Relaxed surfaces of SrTa2O6 (Pbcn)

Miller indices refer to the conventional cell with roughly a = 15.4 Å, b = 5.8 Å, c = 5.3 Å. A slab's termination, or an adsorbate's site, needn't be the most stable one. Unless it was free, the lattice is the bulk crystal's, which may come from another functional.

A (010) slab with H2O added as an adsorbate (2 H, 49 O, 8 Sr and 16 Ta atoms), relaxed in r2SCAN with the first 22 atoms held:
75
Lattice="5.2881 0 0 0 15.4598 0 0 0 26.5158" pbc="T T F"
O 4.824 5.956 6.315
O 3.101 9.507 6.313
O 0.53 1.62 6.674
O 2.106 13.843 6.677
O 2.232 4.022 6.971
O 0.405 11.44 6.97
Sr 3.963 0.001 7.266
Ta 3.771 5.1 7.473
Sr 1.319 7.732 7.493
Ta 4.153 10.362 7.471
Ta 1.185 2.676 7.949
Ta 1.451 12.785 7.95
O 4.864 3.848 8.404
O 3.06 11.613 8.403
O 3.097 6.442 8.482
O 4.826 9.019 8.48
O 2.731 1.662 8.557
O 5.193 13.799 8.559
O 0.069 1.638 9.383
O 2.567 13.822 9.386
O 0.564 6.234 9.644
O 2.07 9.226 9.645
O 2.134 3.761 9.907
O 0.502 11.697 9.895
Ta 3.81 2.566 10.093
Ta 4.113 12.898 10.095
Sr 3.965 7.726 10.402
Sr 1.318 0.006 10.703
Ta 1.075 5.092 10.923
Ta 1.556 10.373 10.917
O 4.727 3.891 11.18
O 3.192 11.574 11.187
O 3.291 1.378 11.324
O 4.627 14.088 11.327
O 0.047 9.404 11.649
O 2.585 6.061 11.658
O 5.241 6.061 12.341
O 2.695 9.398 12.349
O 0.615 1.427 12.667
O 1.998 14.087 12.718
O 0.552 11.573 12.832
O 2.04 3.928 12.911
Ta 3.719 5.1 13.085
Ta 4.211 10.357 13.082
Sr 3.964 0.026 13.355
Sr 1.366 7.698 13.59
Ta 1.067 2.593 13.944
Ta 1.493 12.875 13.932
O 4.673 3.732 14.102
O 3.161 11.67 14.124
O 3.285 6.273 14.356
O 4.751 9.21 14.351
O 2.591 1.607 14.647
O 5.237 13.813 14.646
O 5.24 1.592 15.387
O 0.571 6.298 15.498
O 2.574 13.767 15.475
O 2.184 8.962 15.559
O 0.463 11.592 15.621
O 2.061 3.778 15.843
Ta 3.691 2.599 16.068
Ta 4.134 12.766 16.069
Sr 4.148 7.787 16.457
Ta 1.573 10.347 16.551
Sr 1.257 15.45 16.683
Ta 1.007 5.143 16.778
O 4.808 3.915 16.965
O 3.129 11.386 17.042
O 3.136 1.513 17.368
O 4.78 13.803 17.359
O 2.644 5.901 17.568
O 0.553 9.523 17.761
H 3.394 5.479 18.006
O 0.059 6.193 18.22
H 0.586 6.747 18.804

A (010) slab with H2O added as an adsorbate (2 H, 49 O, 8 Sr and 16 Ta atoms), relaxed in r2SCAN with the first 22 atoms held:
75
Lattice="5.2881 0 0 0 15.4598 0 0 0 26.5158" pbc="T T F"
O 4.824 5.956 6.315
O 3.101 9.507 6.313
O 0.53 1.62 6.674
O 2.106 13.843 6.677
O 2.232 4.022 6.971
O 0.405 11.44 6.97
Sr 3.963 0.001 7.266
Ta 3.771 5.1 7.473
Sr 1.319 7.732 7.493
Ta 4.153 10.362 7.471
Ta 1.185 2.676 7.949
Ta 1.451 12.785 7.95
O 4.864 3.848 8.404
O 3.06 11.613 8.403
O 3.097 6.442 8.482
O 4.826 9.019 8.48
O 2.731 1.662 8.557
O 5.193 13.799 8.559
O 0.069 1.638 9.383
O 2.567 13.822 9.386
O 0.564 6.234 9.644
O 2.07 9.226 9.645
O 2.137 3.767 9.905
O 0.504 11.698 9.891
Ta 3.812 2.569 10.093
Ta 4.113 12.896 10.092
Sr 3.962 7.724 10.402
Sr 1.316 0.006 10.695
Ta 1.079 5.094 10.925
Ta 1.55 10.37 10.917
O 4.726 3.897 11.183
O 3.195 11.567 11.189
O 3.283 1.382 11.32
O 4.625 14.086 11.323
O 0.029 9.412 11.631
O 2.582 6.071 11.671
O 5.243 6.061 12.347
O 2.677 9.394 12.358
O 0.598 1.445 12.627
O 1.993 14.094 12.71
O 0.543 11.579 12.818
O 2.043 3.932 12.897
Ta 3.723 5.099 13.091
Ta 4.2 10.363 13.064
Sr 3.966 0.033 13.345
Sr 1.368 7.664 13.63
Ta 1.062 2.588 13.922
Ta 1.485 12.881 13.92
O 4.684 3.753 14.121
O 3.155 11.675 14.113
O 4.768 9.219 14.33
O 3.329 6.281 14.374
O 2.561 1.589 14.621
O 5.23 13.818 14.64
O 5.2 1.559 15.331
O 2.205 9.013 15.523
O 2.563 13.766 15.466
O 0.455 11.601 15.604
O 0.673 6.384 15.701
O 2.057 3.78 15.772
Ta 3.68 2.565 16.069
Ta 4.122 12.772 16.058
Sr 4.184 7.876 16.385
Ta 1.569 10.369 16.535
Sr 1.218 15.441 16.657
Ta 1.021 5.016 16.836
O 4.823 3.751 17.041
O 3.124 11.393 17.045
O 3.092 1.454 17.331
O 4.768 13.796 17.356
O 0.527 9.518 17.712
O 2.288 5.533 18.028
O 4.732 6.081 18.218
H 3.741 5.734 18.261
H 5.044 6.31 19.098

A (010) slab with H2O added as an adsorbate (2 H, 49 O, 8 Sr and 16 Ta atoms), relaxed in r2SCAN with the first 22 atoms held:
75
Lattice="5.2881 0 0 0 15.4598 0 0 0 26.5158" pbc="T T F"
O 4.824 5.956 6.315
O 3.101 9.507 6.313
O 0.53 1.62 6.674
O 2.106 13.843 6.677
O 2.232 4.022 6.971
O 0.405 11.44 6.97
Sr 3.963 0.001 7.266
Ta 3.771 5.1 7.473
Sr 1.319 7.732 7.493
Ta 4.153 10.362 7.471
Ta 1.185 2.676 7.949
Ta 1.451 12.785 7.95
O 4.864 3.848 8.404
O 3.06 11.613 8.403
O 3.097 6.442 8.482
O 4.826 9.019 8.48
O 2.731 1.662 8.557
O 5.193 13.799 8.559
O 0.069 1.638 9.383
O 2.567 13.822 9.386
O 0.564 6.234 9.644
O 2.07 9.226 9.645
O 2.134 3.767 9.894
O 0.497 11.69 9.898
Ta 3.811 2.568 10.089
Ta 4.112 12.888 10.092
Sr 3.96 7.736 10.405
Sr 1.318 15.454 10.686
Ta 1.084 5.094 10.92
Ta 1.551 10.364 10.925
O 4.733 3.895 11.186
O 3.187 11.566 11.18
O 3.292 1.379 11.318
O 4.642 14.076 11.319
O 2.612 6.043 11.639
O 0.039 9.397 11.659
O 5.258 6.064 12.374
O 2.667 9.399 12.365
O 2.043 14.045 12.643
O 0.624 1.373 12.681
O 2.088 3.871 12.825
O 0.575 11.558 12.858
Ta 3.725 5.096 13.064
Ta 4.201 10.358 13.082
Sr 3.96 15.443 13.327
Sr 1.286 7.787 13.719
Ta 1.125 2.578 13.903
Ta 1.558 12.869 13.904
O 4.749 3.76 14.11
O 3.203 11.697 14.118
O 3.163 6.205 14.356
O 4.656 9.222 14.371
O 2.653 1.605 14.631
O 0.055 13.885 14.613
O 2.681 13.846 15.391
O 0.039 1.666 15.451
O 2.123 3.808 15.616
O 0.417 6.39 15.555
O 0.591 11.704 15.685
O 2.095 8.972 15.813
Ta 3.749 2.625 16.04
Ta 4.258 12.901 16.045
Ta 0.979 5.002 16.557
Sr 3.656 7.341 16.612
Sr 1.38 0.009 16.678
Ta 1.734 10.53 16.696
O 4.676 4.047 17.036
O 3.337 11.51 17.019
O 4.825 13.988 17.331
O 3.135 1.601 17.351
O 1.961 5.8 17.824
O 0.972 10.081 18.221
O 5.188 7.721 18.534
H 0.302 8.636 18.553
H 0.647 7.117 18.668

A (010) slab with H2O added as an adsorbate (2 H, 49 O, 8 Sr and 16 Ta atoms), relaxed in r2SCAN with the first 22 atoms held:
75
Lattice="5.2881 0 0 0 15.4598 0 0 0 26.5158" pbc="T T F"
O 4.824 5.956 6.315
O 3.101 9.507 6.313
O 0.53 1.62 6.674
O 2.106 13.843 6.677
O 2.232 4.022 6.971
O 0.405 11.44 6.97
Sr 3.963 0.001 7.266
Ta 3.771 5.1 7.473
Sr 1.319 7.732 7.493
Ta 4.153 10.362 7.471
Ta 1.185 2.676 7.949
Ta 1.451 12.785 7.95
O 4.864 3.848 8.404
O 3.06 11.613 8.403
O 3.097 6.442 8.482
O 4.826 9.019 8.48
O 2.731 1.662 8.557
O 5.193 13.799 8.559
O 0.069 1.638 9.383
O 2.567 13.822 9.386
O 0.564 6.234 9.644
O 2.07 9.226 9.645
O 2.134 3.767 9.892
O 0.495 11.689 9.898
Ta 3.811 2.569 10.089
Ta 4.112 12.888 10.092
Sr 3.961 7.736 10.405
Sr 1.319 15.455 10.684
Ta 1.085 5.095 10.92
Ta 1.551 10.363 10.926
O 4.733 3.895 11.187
O 3.186 11.565 11.179
O 3.293 1.378 11.317
O 4.644 14.075 11.319
O 2.613 6.043 11.638
O 0.041 9.395 11.664
O 5.259 6.064 12.373
O 2.667 9.398 12.365
O 2.045 14.043 12.638
O 0.628 1.373 12.682
O 2.092 3.869 12.82
O 0.573 11.557 12.86
Ta 3.726 5.095 13.065
Ta 4.2 10.356 13.085
Sr 3.961 15.446 13.325
Sr 1.287 7.787 13.718
Ta 1.13 2.578 13.904
Ta 1.558 12.871 13.9
O 4.755 3.761 14.109
O 3.201 11.697 14.118
O 3.164 6.205 14.355
O 4.648 9.217 14.378
O 2.656 1.601 14.634
O 0.053 13.885 14.607
O 0.042 1.666 15.449
O 2.679 13.849 15.386
O 0.425 6.394 15.548
O 2.132 3.805 15.602
O 0.584 11.704 15.688
O 2.083 8.985 15.824
Ta 3.757 2.632 16.043
Ta 4.256 12.907 16.043
Ta 0.997 5.007 16.55
Sr 3.676 7.364 16.593
Sr 1.385 0.017 16.674
Ta 1.724 10.539 16.709
O 4.698 4.043 17.037
O 3.328 11.523 17.024
O 4.827 13.995 17.325
O 3.139 1.61 17.353
O 2.005 5.798 17.797
O 0.959 10.093 18.234
O 5.141 7.763 18.589
H 0.265 8.675 18.603
H 0.582 7.164 18.796

A (010) slab with H2O added as an adsorbate (2 H, 49 O, 8 Sr and 16 Ta atoms), relaxed in r2SCAN with the first 22 atoms held:
75
Lattice="5.2881 0 0 0 15.4598 0 0 0 26.5158" pbc="T T F"
O 4.824 5.956 6.315
O 3.101 9.507 6.313
O 0.53 1.62 6.674
O 2.106 13.843 6.677
O 2.232 4.022 6.971
O 0.405 11.44 6.97
Sr 3.963 0.001 7.266
Ta 3.771 5.1 7.473
Sr 1.319 7.732 7.493
Ta 4.153 10.362 7.471
Ta 1.185 2.676 7.949
Ta 1.451 12.785 7.95
O 4.864 3.848 8.404
O 3.06 11.613 8.403
O 3.097 6.442 8.482
O 4.826 9.019 8.48
O 2.731 1.662 8.557
O 5.193 13.799 8.559
O 0.069 1.638 9.383
O 2.567 13.822 9.386
O 0.564 6.234 9.644
O 2.07 9.226 9.645
O 2.134 3.761 9.907
O 0.501 11.696 9.895
Ta 3.81 2.566 10.093
Ta 4.113 12.898 10.094
Sr 3.965 7.726 10.403
Sr 1.318 0.006 10.702
Ta 1.075 5.093 10.923
Ta 1.556 10.373 10.917
O 4.728 3.89 11.179
O 3.192 11.574 11.187
O 3.29 1.377 11.324
O 4.627 14.088 11.326
O 0.047 9.403 11.65
O 2.586 6.06 11.658
O 5.241 6.061 12.342
O 2.695 9.398 12.35
O 0.615 1.426 12.667
O 2 14.087 12.715
O 0.552 11.572 12.831
O 2.042 3.926 12.911
Ta 3.719 5.1 13.087
Ta 4.211 10.356 13.082
Sr 3.964 0.026 13.354
Sr 1.365 7.699 13.593
Ta 1.068 2.592 13.943
Ta 1.493 12.875 13.93
O 4.676 3.732 14.104
O 3.161 11.669 14.123
O 3.281 6.272 14.356
O 4.75 9.21 14.352
O 2.592 1.607 14.647
O 5.238 13.814 14.644
O 5.242 1.591 15.388
O 0.562 6.296 15.491
O 2.576 13.768 15.472
O 2.183 8.958 15.569
O 0.465 11.593 15.618
O 2.064 3.779 15.844
Ta 3.693 2.597 16.069
Ta 4.135 12.767 16.067
Sr 4.154 7.794 16.472
Ta 1.574 10.351 16.553
Sr 1.259 15.448 16.683
Ta 1.004 5.144 16.769
O 4.806 3.912 16.971
O 3.131 11.388 17.042
O 3.136 1.511 17.369
O 4.782 13.803 17.357
O 2.65 5.897 17.564
O 0.551 9.536 17.765
H 3.39 5.409 17.949
O 0.083 6.205 18.212
H 0.626 6.725 18.811

A (010) slab with NH3 added as an adsorbate (3 H, 1 N, 48 O, 8 Sr and 16 Ta atoms), relaxed in r2SCAN with the first 22 atoms held:
76
Lattice="5.2881 0 0 0 15.4598 0 0 0 26.5158" pbc="T T F"
O 4.824 5.956 6.315
O 3.101 9.507 6.313
O 0.53 1.62 6.674
O 2.106 13.843 6.677
O 2.232 4.022 6.971
O 0.405 11.44 6.97
Sr 3.963 0.001 7.266
Ta 3.771 5.1 7.473
Sr 1.319 7.732 7.493
Ta 4.153 10.362 7.471
Ta 1.185 2.676 7.949
Ta 1.451 12.785 7.95
O 4.864 3.848 8.404
O 3.06 11.613 8.403
O 3.097 6.442 8.482
O 4.826 9.019 8.48
O 2.731 1.662 8.557
O 5.193 13.799 8.559
O 0.069 1.638 9.383
O 2.567 13.822 9.386
O 0.564 6.234 9.644
O 2.07 9.226 9.645
O 2.133 3.765 9.892
O 0.496 11.69 9.899
Ta 3.811 2.568 10.089
Ta 4.112 12.889 10.093
Sr 3.961 7.737 10.404
Sr 1.319 15.455 10.687
Ta 1.086 5.094 10.919
Ta 1.551 10.364 10.926
O 4.732 3.895 11.187
O 3.187 11.566 11.18
O 3.293 1.378 11.318
O 4.643 14.076 11.32
O 2.615 6.042 11.631
O 0.039 9.398 11.661
O 5.262 6.063 12.375
O 2.665 9.399 12.365
O 2.046 14.045 12.644
O 0.625 1.378 12.681
O 2.09 3.872 12.82
O 0.576 11.559 12.863
Ta 3.725 5.097 13.062
Ta 4.199 10.359 13.082
Sr 3.963 15.447 13.329
Sr 1.277 7.787 13.722
Ta 1.128 2.581 13.905
Ta 1.564 12.87 13.905
O 4.756 3.772 14.117
O 3.21 11.702 14.118
O 3.164 6.212 14.347
O 4.649 9.223 14.373
O 2.651 1.605 14.635
O 0.065 13.892 14.615
O 0.034 1.668 15.445
O 2.691 13.849 15.391
O 2.132 3.816 15.602
O 0.43 6.437 15.625
O 0.606 11.714 15.694
O 2.082 8.982 15.782
Ta 3.754 2.638 16.045
Ta 4.27 12.909 16.046
Ta 1.001 5.007 16.572
Sr 3.638 7.382 16.604
Sr 1.385 0.019 16.658
Ta 1.75 10.531 16.695
O 3.362 11.505 17.016
O 4.705 4.031 17.052
O 4.834 13.995 17.335
O 3.131 1.613 17.352
O 2.029 5.751 17.823
O 1.032 10.097 18.242
N 3.856 8.698 18.891
H 4.655 9.338 18.869
H 3.024 9.237 19.119
H 4.006 8.068 19.672

A (010) slab with NH3 added as an adsorbate (3 H, 1 N, 48 O, 8 Sr and 16 Ta atoms), relaxed in r2SCAN with the first 22 atoms held:
76
Lattice="5.2881 0 0 0 15.4598 0 0 0 26.5158" pbc="T T F"
O 4.824 5.956 6.315
O 3.101 9.507 6.313
O 0.53 1.62 6.674
O 2.106 13.843 6.677
O 2.232 4.022 6.971
O 0.405 11.44 6.97
Sr 3.963 0.001 7.266
Ta 3.771 5.1 7.473
Sr 1.319 7.732 7.493
Ta 4.153 10.362 7.471
Ta 1.185 2.676 7.949
Ta 1.451 12.785 7.95
O 4.864 3.848 8.404
O 3.06 11.613 8.403
O 3.097 6.442 8.482
O 4.826 9.019 8.48
O 2.731 1.662 8.557
O 5.193 13.799 8.559
O 0.069 1.638 9.383
O 2.567 13.822 9.386
O 0.564 6.234 9.644
O 2.07 9.226 9.645
O 2.133 3.765 9.893
O 0.496 11.69 9.898
Ta 3.811 2.567 10.089
Ta 4.112 12.888 10.093
Sr 3.961 7.738 10.405
Sr 1.318 15.454 10.688
Ta 1.085 5.094 10.919
Ta 1.551 10.364 10.926
O 4.731 3.894 11.188
O 3.186 11.566 11.179
O 3.293 1.378 11.318
O 4.641 14.076 11.319
O 2.615 6.04 11.634
O 0.04 9.397 11.66
O 5.262 6.061 12.375
O 2.668 9.398 12.364
O 2.041 14.044 12.645
O 0.623 1.374 12.686
O 2.089 3.869 12.824
O 0.574 11.559 12.862
Ta 3.727 5.092 13.059
Ta 4.201 10.358 13.085
Sr 3.959 15.441 13.33
Sr 1.288 7.787 13.719
Ta 1.125 2.579 13.907
Ta 1.558 12.87 13.907
O 4.752 3.764 14.114
O 3.203 11.698 14.119
O 3.17 6.203 14.35
O 4.658 9.221 14.372
O 2.65 1.604 14.637
O 0.059 13.891 14.619
O 2.686 13.847 15.39
O 0.035 1.669 15.453
O 2.123 3.81 15.612
O 0.439 6.419 15.593
O 0.588 11.707 15.69
O 2.104 8.977 15.793
Ta 3.748 2.631 16.046
Ta 4.26 12.901 16.052
Ta 0.989 5.004 16.571
Sr 3.652 7.345 16.59
Sr 1.379 0.009 16.664
Ta 1.734 10.524 16.695
O 4.685 4.042 17.045
O 3.337 11.513 17.023
O 4.827 13.99 17.338
O 3.129 1.608 17.356
O 2 5.759 17.835
O 0.996 10.056 18.219
H 0.144 8.496 18.841
N 4.971 7.577 18.871
H 0.432 6.9 19.001
H 4.399 7.548 19.708

A (010) slab with NH3 added as an adsorbate (3 H, 1 N, 48 O, 8 Sr and 16 Ta atoms), relaxed in r2SCAN with the first 22 atoms held:
76
Lattice="5.2881 0 0 0 15.4598 0 0 0 26.5158" pbc="T T F"
O 4.824 5.956 6.315
O 3.101 9.507 6.313
O 0.53 1.62 6.674
O 2.106 13.843 6.677
O 2.232 4.022 6.971
O 0.405 11.44 6.97
Sr 3.963 0.001 7.266
Ta 3.771 5.1 7.473
Sr 1.319 7.732 7.493
Ta 4.153 10.362 7.471
Ta 1.185 2.676 7.949
Ta 1.451 12.785 7.95
O 4.864 3.848 8.404
O 3.06 11.613 8.403
O 3.097 6.442 8.482
O 4.826 9.019 8.48
O 2.731 1.662 8.557
O 5.193 13.799 8.559
O 0.069 1.638 9.383
O 2.567 13.822 9.386
O 0.564 6.234 9.644
O 2.07 9.226 9.645
O 2.134 3.759 9.9
O 0.499 11.698 9.896
Ta 3.813 2.566 10.092
Ta 4.112 12.898 10.096
Sr 3.964 7.727 10.401
Sr 1.32 0.006 10.706
Ta 1.084 5.092 10.919
Ta 1.55 10.371 10.917
O 4.726 3.893 11.186
O 3.187 11.575 11.189
O 3.298 1.375 11.322
O 4.624 14.089 11.327
O 2.593 6.059 11.65
O 0.035 9.411 11.647
O 5.247 6.056 12.342
O 2.68 9.399 12.348
O 0.644 1.424 12.672
O 1.989 14.096 12.732
O 0.54 11.574 12.845
O 2.069 3.917 12.881
Ta 3.732 5.081 13.08
Ta 4.191 10.368 13.082
Sr 3.978 0.038 13.36
Sr 1.332 7.702 13.581
Ta 1.477 12.882 13.939
Ta 1.122 2.58 13.952
O 4.726 3.762 14.121
O 3.15 11.686 14.123
O 3.283 6.279 14.337
O 4.726 9.205 14.338
O 5.21 13.797 14.65
O 2.633 1.619 14.662
O 5.273 1.592 15.376
O 2.171 9.055 15.467
O 2.543 13.768 15.492
O 0.613 6.427 15.646
O 2.166 3.839 15.748
O 0.419 11.583 15.66
Ta 3.788 2.667 16.096
Ta 4.105 12.775 16.084
Sr 3.985 7.731 16.331
Ta 1.532 10.337 16.564
Sr 1.295 0.031 16.694
Ta 1.2 5.167 16.781
O 4.977 3.848 17.029
O 3.082 11.392 17.058
O 3.157 1.588 17.375
O 4.76 13.825 17.361
O 2.62 5.935 17.641
O 0.553 9.394 17.737
H 4.286 5.895 18.474
N 0.021 5.997 18.592
H 0.279 6.955 18.826
H 0.285 5.43 19.391

A (010) slab with NH3 added as an adsorbate (3 H, 1 N, 48 O, 8 Sr and 16 Ta atoms), relaxed in r2SCAN with the first 22 atoms held:
76
Lattice="5.2881 0 0 0 15.4598 0 0 0 26.5158" pbc="T T F"
O 4.824 5.956 6.315
O 3.101 9.507 6.313
O 0.53 1.62 6.674
O 2.106 13.843 6.677
O 2.232 4.022 6.971
O 0.405 11.44 6.97
Sr 3.963 0.001 7.266
Ta 3.771 5.1 7.473
Sr 1.319 7.732 7.493
Ta 4.153 10.362 7.471
Ta 1.185 2.676 7.949
Ta 1.451 12.785 7.95
O 4.864 3.848 8.404
O 3.06 11.613 8.403
O 3.097 6.442 8.482
O 4.826 9.019 8.48
O 2.731 1.662 8.557
O 5.193 13.799 8.559
O 0.069 1.638 9.383
O 2.567 13.822 9.386
O 0.564 6.234 9.644
O 2.07 9.226 9.645
O 2.134 3.76 9.906
O 0.501 11.694 9.896
Ta 3.81 2.566 10.092
Ta 4.113 12.896 10.094
Sr 3.966 7.727 10.403
Sr 1.317 0.008 10.702
Ta 1.076 5.093 10.922
Ta 1.556 10.372 10.919
O 4.73 3.89 11.177
O 3.191 11.572 11.186
O 3.29 1.378 11.323
O 4.629 14.085 11.326
O 2.593 6.053 11.65
O 0.047 9.402 11.654
O 5.252 6.058 12.349
O 2.693 9.398 12.357
O 0.614 1.42 12.678
O 2.005 14.083 12.703
O 0.553 11.575 12.829
O 2.043 3.918 12.91
Ta 3.721 5.098 13.08
Ta 4.213 10.355 13.084
Sr 3.963 0.021 13.346
Sr 1.368 7.699 13.623
Ta 1.066 2.596 13.947
Ta 1.5 12.877 13.923
O 4.676 3.727 14.102
O 3.164 11.673 14.124
O 3.276 6.263 14.347
O 4.754 9.223 14.364
O 2.59 1.591 14.648
O 5.251 13.827 14.641
O 5.241 1.598 15.406
O 0.536 6.356 15.538
O 2.587 13.778 15.462
O 2.194 8.968 15.597
O 0.476 11.609 15.611
O 2.017 3.738 15.841
Ta 3.678 2.579 16.061
Ta 4.147 12.783 16.061
Sr 4.188 7.852 16.546
Ta 1.59 10.378 16.557
Sr 1.266 15.447 16.678
Ta 1.001 5.147 16.762
O 4.725 3.971 16.953
O 3.15 11.406 17.045
O 3.138 1.504 17.375
H 3.447 5.19 17.408
O 2.734 5.856 17.424
O 4.789 13.817 17.355
O 0.564 9.594 17.787
N 0.249 6.119 18.413
H 4.803 5.746 18.998
H 0.87 6.672 18.988

A (010) slab (48 O, 8 Sr and 16 Ta atoms), relaxed in r2SCAN with the first 22 atoms held:
72
Lattice="5.2881 0 0 0 15.4598 0 0 0 26.5158" pbc="T T F"
O 4.824 5.956 6.315
O 3.101 9.507 6.313
O 0.53 1.62 6.674
O 2.106 13.843 6.677
O 2.232 4.022 6.971
O 0.405 11.44 6.97
Sr 3.963 0.001 7.266
Ta 3.771 5.1 7.473
Sr 1.319 7.732 7.493
Ta 4.153 10.362 7.471
Ta 1.185 2.676 7.949
Ta 1.451 12.785 7.95
O 4.864 3.848 8.404
O 3.06 11.613 8.403
O 3.097 6.442 8.482
O 4.826 9.019 8.48
O 2.731 1.662 8.557
O 5.193 13.799 8.559
O 0.069 1.638 9.383
O 2.567 13.822 9.386
O 0.564 6.234 9.644
O 2.07 9.226 9.645
O 2.142 3.77 9.893
O 0.494 11.689 9.893
Ta 3.814 2.571 10.091
Ta 4.109 12.889 10.092
Sr 3.963 7.731 10.404
Sr 1.318 0 10.69
Ta 1.09 5.094 10.92
Ta 1.546 10.367 10.921
O 4.746 3.885 11.184
O 3.177 11.575 11.184
O 3.297 1.377 11.317
O 4.628 14.082 11.319
O 2.597 6.06 11.662
O 0.038 9.401 11.664
O 5.242 6.059 12.351
O 2.682 9.401 12.353
O 0.651 1.379 12.697
O 1.985 14.081 12.697
O 2.102 3.886 12.831
O 0.534 11.574 12.834
Ta 3.734 5.095 13.094
Ta 4.19 10.365 13.097
Sr 3.962 0 13.327
Sr 1.319 7.731 13.609
Ta 1.169 2.573 13.923
Ta 1.467 12.888 13.924
O 4.785 3.771 14.124
O 3.14 11.689 14.125
O 3.213 6.239 14.369
O 4.713 9.222 14.372
O 2.711 1.639 14.632
O 5.214 13.823 14.633
O 0.085 1.661 15.456
O 0.457 6.442 15.537
O 2.179 9.02 15.533
O 2.552 13.799 15.457
O 2.218 3.849 15.613
O 0.417 11.613 15.615
Ta 3.828 2.675 16.066
Ta 4.096 12.785 16.067
Ta 1.125 5.098 16.547
Sr 3.958 7.725 16.514
Ta 1.51 10.361 16.546
Sr 1.318 -0.001 16.746
O 4.872 4.021 17.047
O 3.051 11.439 17.046
O 3.174 1.617 17.34
O 4.751 13.842 17.341
O 2.179 5.951 17.705
O 0.459 9.507 17.705
